Relaxed surfaces of LaCoAl3Si (Pmma)

Miller indices refer to the conventional cell with roughly a = 7.6 Å, b = 4.0 Å, c = 7.0 Å. A slab's termination, or an adsorbate's site, needn't be the most stable one. Unless it was free, the lattice is the bulk crystal's, which may come from another functional.

A (211) slab (24 Al, 8 Co, 8 La and 8 Si atoms, net moment 2.5 μB), relaxed in r2SCAN:
48
Lattice="7.9259 0 0 3.819 10.4271 0 0 0 25.2362" pbc="T T F"
Al 8.525 3.956 7.929
Co 7.05 2.093 8.175
La 10.302 6.787 8.356
Al 5.854 3.989 8.538
Al 10.526 10.059 8.463
Si 4.806 1.478 8.602
Al 7.975 9.069 8.594
La 1.852 0.982 8.914
Si 7.334 6.395 8.965
Al 5.396 8.189 8.964
Al 3.302 3.914 9.58
Co 5.083 5.824 9.676
Al 6.763 1.592 10.417
Co 8.905 10.172 10.557
La 8.278 4.43 11.096
Al 8.703 7.753 11.092
Al 4.081 1.666 11.238
Si 6.741 9.541 11.195
Si 5.265 4.148 11.384
Al 3.295 5.917 11.391
Al 6.063 6.822 11.408
La 3.762 9.16 11.638
Co 3.081 3.5 12.157
Al 1.428 1.589 12.267
Al 8.695 9.86 12.969
Co 7.042 7.949 13.08
La 6.361 2.289 13.598
Al 4.06 4.628 13.829
Al 6.828 5.533 13.845
Si 4.858 7.301 13.852
Si 3.382 1.909 14.041
Al 6.042 9.783 13.998
Al 1.42 3.696 14.144
La 9.771 7.019 14.14
Co 1.218 1.277 14.679
Al 11.286 9.858 14.819
Co 5.04 5.625 15.561
Al 6.822 7.536 15.656
La 4.453 0.04 16.322
Al 4.727 3.261 16.272
Si 2.789 5.055 16.271
Al 2.148 2.381 16.643
Si 5.318 9.971 16.635
Al 4.27 7.46 16.698
Al 7.523 1.391 16.774
La 7.747 4.663 16.88
Co 10.999 9.357 17.061
Al 9.525 7.493 17.307

A (212) slab (30 Al, 10 Co, 10 La and 10 Si atoms, net moment 2.3 μB), relaxed in r2SCAN:
60
Lattice="10.403 0 0 -4.5838 9.4575 0 0 0 25.4487" pbc="T T F"
La 2.951 3.184 7.862
Al 1.974 0.06 7.985
Si 5.889 3.13 8.19
Al -0.216 4.703 8.214
Al 7.511 5.332 8.188
Al 4.694 0.48 8.28
Co 8.284 3.201 8.319
Al 4.834 5.863 8.427
Si -1.177 7.488 8.715
Al 7.303 0.95 8.754
La 1.854 7.231 8.754
Co -3.523 7.39 8.944
La -0.078 1.77 9.903
Al 4.746 8.134 9.926
Co 5.287 1.729 10.268
Si 2.968 1.541 10.373
Al 7.301 3.182 10.437
Al 4.594 3.872 10.507
Al 1.769 4.503 10.631
Si 6.198 6.074 10.716
Al -2.868 8.567 10.687
Co 3.843 5.986 10.934
Al -0.084 8.915 10.97
La -1.236 5.779 11.205
La 7.467 0.38 12.124
Al 1.782 6.739 12.086
Co 2.469 0.305 12.435
Al 4.47 1.807 12.546
Si 0.072 0.172 12.603
Al 1.674 2.407 12.724
Al 4.584 7.135 12.724
Si 3.277 4.641 12.846
Al -1.122 3.006 12.903
Co 0.879 4.508 13.014
La 6.284 4.433 13.324
Al -3.017 7.532 13.363
La 0.001 8.492 14.243
Al -1.151 5.356 14.478
Co 5.325 8.285 14.514
Si 2.969 8.196 14.733
Al 1.58 0.31 14.818
Al 1.633 5.703 14.762
Al 9.158 0.941 14.942
Al 6.451 1.631 15.011
Si 0.38 3.272 15.075
Co 8.464 3.084 15.181
La 3.426 3.043 15.545
Al 4.421 6.137 15.523
Co 2.288 6.88 16.504
Al 6.449 3.864 16.695
Si -0.058 6.782 16.734
La -3.09 7.039 16.694
Al 4.333 8.408 17.022
Co 5.467 1.613 17.13
Al 3.564 0.11 17.234
Al -1.345 4.333 17.168
Si 7.863 1.683 17.258
Al 1.657 8.939 17.261
Al 1.374 4.754 17.464
La 0.398 1.629 17.587

A (311) slab (30 Al, 10 Co, 10 La and 10 Si atoms, net moment 1.4 μB), relaxed in r2SCAN with the first 20 atoms held:
60
Lattice="7.9259 0 0 -2.1974 12.8905 0 0 0 25.8123" pbc="T T F"
Al 2.768 3.366 11.045
Al 4.677 7.674 11.059
Co 2.838 11.87 11.126
Si 0.749 5.08 11.394
La 5.718 4.633 11.743
Al 1.909 7.543 11.986
La 6.027 10.453 12.23
Si 3.07 10.006 12.578
Co 0.981 3.216 12.847
Al -0.858 7.412 12.914
Al 1.051 11.72 12.928
Al 3.819 12.652 13.028
Al 0.858 0.693 13.128
Al 2.768 5 13.142
Co 0.928 9.197 13.209
Si 6.766 2.407 13.478
La 3.808 1.96 13.826
Al 0 4.87 14.07
La 4.118 7.779 14.313
Si 1.16 7.332 14.662
Al 5.552 12.77 7.947
La 4.312 2.998 8.081
Si 1.298 2.555 8.56
Al 5.188 0.016 8.688
Al 1.977 5.156 8.802
Al 4.575 6.13 8.763
Al -0.622 4.248 8.934
Al -1.611 10.394 8.883
Co 4.853 8.53 8.981
Co 7.042 1.79 9.127
Si 2.667 7.856 9.297
La -0.294 7.413 9.543
Al 3.666 10.387 9.556
La 2.279 0.126 10.015
Si 4.951 12.716 10.494
Al 1.125 10.045 10.775
Al 5.203 1.528 10.859
Co 2.954 5.849 10.889
Al 0.107 2.401 10.988
Co 7.018 0.512 14.889
Al 5.261 4.705 14.961
Al -0.802 9.077 15.121
Al 1.819 10.066 15.05
Al 0.835 2.385 15.245
Co -1.027 6.569 15.155
Al 4.624 10.906 15.202
Si 2.671 12.647 15.736
La -0.35 12.314 16.129
Al 6.314 2.055 16.473
La 2.275 4.999 16.492
Si -0.667 4.576 16.761
Co 2.824 10.61 16.912
Al 3.647 2.026 17.021
Co 5.073 3.867 17.1
Al 2.55 8.156 17.109
Al 5.302 6.288 17.253
Al -0.044 7.225 17.262
Al 4.537 12.356 17.433
Si 0.615 9.804 17.453
La 5.551 9.377 17.979

A (101) slab (24 Al, 8 Co, 8 La and 8 Si atoms), relaxed in r2SCAN:
48
Lattice="3.8903 0 0 0 21.0196 0 0 0 26.0513" pbc="T T F"
Al 0 18.026 7.823
La 0 0.185 8.453
La 0 10.558 8.603
Si 1.945 16.4 8.8
Si 1.945 5.639 9.148
Al 1.945 13.203 9.147
Al 1.945 2.668 9.297
Al 1.945 8.15 9.542
Al 1.945 18.923 9.723
Co 0 6.674 10.14
Al 0 15.051 10.062
Co 0 17.353 10.144
Al 0 4.388 10.308
Co 0 12.886 10.853
Co 0 2.199 10.975
Al 1.945 0.601 11.059
Al 1.945 11.299 11.073
Al 1.945 16.781 11.411
Al 1.945 6.302 11.62
Si 1.945 13.819 11.751
Si 1.945 3.104 11.956
La 0 8.942 12.308
La 0 19.271 12.513
Al 0 12.18 12.979
Al 0 1.431 13.072
La 0 15.36 13.538
La 0 4.669 13.743
Si 1.945 10.508 14.096
Si 1.945 20.812 14.3
Al 1.945 7.31 14.431
Al 1.945 17.85 14.641
Al 1.945 2.312 14.978
Al 1.945 13.01 14.993
Co 0 11.412 15.077
Co 0 0.725 15.198
Al 0 9.224 15.743
Co 0 6.938 15.912
Co 0 17.279 15.907
Al 0 19.58 15.989
Al 1.945 15.708 16.328
Al 1.945 5.461 16.509
Al 1.945 10.944 16.754
Al 1.945 0.409 16.904
Si 1.945 7.973 16.903
Si 1.945 18.231 17.251
La 0 3.054 17.448
La 0 13.427 17.598
Al 0 16.605 18.228

A (100) slab (24 Al, 8 Co, 8 La and 8 Si atoms, net moment 1.2 μB), relaxed in r2SCAN:
48
Lattice="3.8903 0 0 0 13.8108 0 0 0 31.4856" pbc="T T F"
Al 0 0.39 7.756
Al 1.945 2.171 8.48
Al 1.945 8.948 8.641
La 0 11.379 9.485
La 0 4.513 9.554
Si 1.945 13.712 9.745
Si 1.945 6.78 9.89
Co 0 1.249 10.003
Co 0 8.152 10.01
Al 1.945 2.155 11.141
Al 1.945 9.037 11.253
Al 0 6.846 11.814
Al 0 13.73 11.786
Al 1.945 4.839 12.384
Al 1.945 11.716 12.381
La 0 2.55 13.708
Si 1.945 0.224 13.757
Co 0 5.741 13.82
Si 1.945 7.119 13.782
La 0 9.464 13.774
Co 0 12.657 13.809
Al 1.945 4.817 15.113
Al 1.945 11.768 15.099
Al 0 0.021 15.731
Al 0 6.884 15.754
Al 1.945 2.088 16.373
Al 1.945 8.948 16.387
Co 0 1.165 17.666
Si 1.945 6.681 17.729
Co 0 8.059 17.676
La 0 11.252 17.711
Si 1.945 13.597 17.703
La 0 4.356 17.778
Al 1.945 2.066 19.102
Al 1.945 9 19.104
Al 0 0.06 19.671
Al 0 6.986 19.699
Al 1.945 11.679 20.233
Al 1.945 4.75 20.344
Co 0 5.657 21.482
Co 0 12.564 21.476
Si 1.945 0.126 21.595
Si 1.945 7.004 21.74
La 0 2.392 21.931
La 0 9.338 22
Al 1.945 11.768 22.845
Al 1.945 4.735 23.005
Al 0 6.516 23.73

A (101) slab (12 Al, 4 Co, 4 La and 4 Si atoms), relaxed in r2SCAN with the first 9 atoms held:
24
Lattice="3.8903 0 0 0 10.5098 0 0 0 25.442" pbc="T T F"
Co 0 2.304 10.875
Al 1.945 0.675 11.029
Al 1.945 6.395 11.564
Si 1.945 3.199 11.902
La 0 8.902 12.416
Al 0 1.551 13.026
La 0 4.709 13.635
Si 1.945 10.412 14.149
Al 1.945 7.216 14.488
Al 0 7.457 7.892
La 0 0.203 8.413
Si 1.945 5.85 8.933
Al 1.945 2.72 9.241
Al 1.945 8.406 9.717
Al 0 4.52 10.22
Co 0 6.819 10.233
Al 1.945 2.383 14.962
Co 0 0.784 15.115
Al 0 9.131 15.881
Co 0 6.829 15.99
Al 1.945 5.31 16.448
Al 1.945 0.412 16.807
Si 1.945 7.818 16.961
La 0 2.977 17.456

A (201) slab (18 Al, 6 Co, 6 La and 6 Si atoms, net moment 1 μB), relaxed in r2SCAN with the first 12 atoms held:
36
Lattice="3.8903 0 0 0 15.922 0 0 0 25.2614" pbc="T T F"
Co 0 10.017 11.256
Si 1.945 2.828 11.699
Al 1.945 5.499 11.699
Al 1.945 8.528 11.934
Si 1.945 11.199 11.934
Co 0 4.01 12.377
La 0 13.193 13.078
Al 1.945 15.84 13.064
Al 0 2.047 13.535
Al 0 10.008 13.535
Al 1.945 4.176 14.005
La 0 6.824 13.992
Co 0 3.903 7.959
Si 1.945 5.042 8.41
Al 1.945 15.309 8.4
Al 1.945 2.45 8.467
Si 1.945 12.79 8.458
Co 0 13.978 9.141
La 0 7.234 9.393
Al 1.945 9.873 9.573
Al 0 11.814 9.862
Al 0 4.052 10.132
La 0 0.808 10.488
Al 1.945 13.988 10.705
Co 0 0.063 14.607
Al 1.945 11.512 15.139
Si 1.945 8.834 15.252
Si 1.945 1.289 15.399
Al 1.945 14.56 15.487
Co 0 10.086 15.758
La 0 3.41 16.473
Al 1.945 6.257 16.85
Al 0 0.125 17.031
Al 0 8.194 17.146
Al 1.945 10.235 17.496
La 0 12.774 17.465
